Relaxed crystal structures

SrNb8O14 (Pbam), relaxed in HSE06:
{"group": "Pbam", "cell": {"a": 9.244, "b": 10.23, "c": 5.922}, "sites": [["Sr", "2a", 0, 0, 0], ["Nb", "4g", 0.1191, 0.3352, 0], ["Nb", "4h", 0.1174, 0.837, 0.5], ["Nb", "8i", 0.1248, 0.5765, 0.2308], ["O", "2b", 0, 0, 0.5], ["O", "2d", 0, 0.5, 0.5], ["O", "4g", 0.2375, 0.1517, 0], ["O", "4h", 0.2319, 0.681, 0.5], ["O", "8i", 0.0066, 0.7538, 0.247], ["O", "8i", 0.2401, 0.9135, 0.2481]]}

CaAs2O6 (P-31m), relaxed in HSE06:
{"group": "P-31m", "cell": {"a": 4.827, "c": 5.115}, "sites": [["Ca", "1a", 0, 0, 0], ["As", "2d", "1/3", "2/3", 0.5], ["O", "6k", 0.3774, 0, 0.3003]]}

Sr4CaO5 (I4/m), relaxed in HSE06:
{"group": "I4/m", "cell": {"a": 8.037, "c": 5.098}, "sites": [["Sr", "8h", 0.2021, 0.3992, 0], ["Ca", "2a", 0, 0, 0], ["O", "2b", 0, 0, 0.5], ["O", "8h", 0.0953, 0.7099, 0]]}

Sr4CaO5 (R-3m), relaxed in HSE06:
{"group": "R-3m", "cell": {"a": 3.594, "c": 44.077}, "sites": [["Ca", "3a", 0, 0, 0], ["Sr", "6c", 0, 0, 0.2007], ["Sr", "6c", 0, 0, 0.3978], ["O", "6c", 0, 0, 0.0986], ["O", "6c", 0, 0, 0.3028], ["O", "3b", 0, 0, 0.5]]}
